Relaxed structures: Cu6Sn5 with Sb on 2 of 10 Sn sites

The cell and atoms relaxed within their starting symmetry. The learned potential PET-MAD chose the sites of any additives.

The crystal (Cu12Sb2Sn8), relaxed in r2SCAN:
{"group": "C2", "cell": {"a": 11.018, "b": 7.316, "c": 9.849, "beta": 98.83}, "sites": [["Cu", "2a", 0, 0.8408, 0], ["Cu", "2b", 0, 0.1615, 0.5], ["Cu", "4c", 0.0006, 0.9978, 0.7499], ["Cu", "4c", 0.1008, 0.5276, 0.953], ["Cu", "4c", 0.1015, 0.4737, 0.454], ["Cu", "4c", 0.194, 0.0073, 0.1435], ["Cu", "4c", 0.1944, 0.9934, 0.6417], ["Sb", "4c", 0.2122, 0.156, 0.3938], ["Sn", "2a", 0, 0.2, 0], ["Sn", "2b", 0, 0.7988, 0.5], ["Sn", "4c", 0.1069, 0.3346, 0.7246], ["Sn", "4c", 0.1081, 0.6633, 0.2199], ["Sn", "4c", 0.2134, 0.8458, 0.8961]]}
